Relaxed point defects in GeMg4C8Ta6 (P2/m)

Each is one defect in a periodic cell, named by the atoms that it adds and removes. Nearby atoms may have rearranged, and its site needn't be the most stable one. Unless it was free, the lattice is the bulk crystal's, which may come from another functional.

One interstitial He atom (C32Ge4HeMg16Ta24), relaxed in r2SCAN with the lattice free:
77
Lattice="11.0197 0 0.1658 -16.5296 6.3623 -0.2487 3.8819 -0.0001 14.4295" pbc="T T T"
He -8.249 4.789 0.393
Mg 1.018 1.613 2.04
Mg -7.091 3.177 2.036
Mg -10.011 4.789 1.967
Mg -4.457 4.789 2.043
Mg 6.527 1.603 2.123
Mg -1.618 3.198 2.11
Mg 3.891 0.019 2.193
Mg 9.439 0.039 2.285
C -3.509 3.193 3.288
C -6.268 4.789 3.309
C 2.001 0.024 3.371
C 7.515 0.021 3.436
C -0.755 1.614 3.386
C 2.005 3.195 3.353
C -0.767 4.789 3.404
C 4.755 1.603 3.469
Ta -8.108 4.789 4.426
Ta -2.605 1.608 4.515
Ta -5.352 3.198 4.503
Ta -2.6 4.789 4.526
Ta 2.905 1.608 4.598
Ta 0.153 3.196 4.585
Ta 5.663 0.02 4.668
Ta 11.178 0.019 4.752
C -9.973 4.789 5.715
C -1.714 3.197 5.845
C -4.466 4.789 5.802
C 3.796 0.02 5.928
C 1.046 1.609 5.881
C 3.795 3.199 5.925
C 9.304 0.018 6.008
C 6.556 1.608 5.964
Ta -0.812 1.608 7.141
Ta -3.57 3.2 7.098
Ta -6.326 4.789 7.054
Ta -0.816 4.789 7.14
Ta 1.94 0.016 7.18
Ta 4.698 1.609 7.224
Ta 1.941 3.2 7.178
Ta 7.451 0.016 7.261
C -8.182 4.789 8.312
C -5.422 3.198 8.353
C 0.087 3.197 8.434
C -2.673 4.789 8.398
C 5.596 0.02 8.517
C 2.836 1.608 8.481
C 11.107 0.019 8.601
C 8.346 1.609 8.564
Ta -1.781 3.197 9.699
Ta -4.54 4.789 9.671
Ta 3.729 0.019 9.782
Ta 0.978 1.609 9.769
Ta 3.727 3.198 9.779
Ta 0.971 4.789 9.753
Ta 9.236 0.018 9.862
Ta 6.488 1.608 9.852
C -6.38 4.789 10.797
C -0.871 1.61 10.895
C -3.63 3.194 10.92
C -0.865 4.789 10.876
C 4.639 1.607 10.978
C 1.881 3.193 10.99
C 7.391 0.024 11.073
C 12.899 0.022 11.169
Mg -8.191 4.789 12.07
Mg -0.009 3.198 12.171
Mg -2.658 4.789 12.157
Mg 5.501 0.018 12.254
Mg 10.989 0.022 12.335
Mg 2.868 1.606 12.326
Mg 5.479 3.195 12.252
Mg 8.378 1.61 12.409
Ge -7.183 6.162 14.223
Ge -1.572 3.414 14.315
Ge -1.572 6.164 14.315
Ge 3.836 3.417 14.389
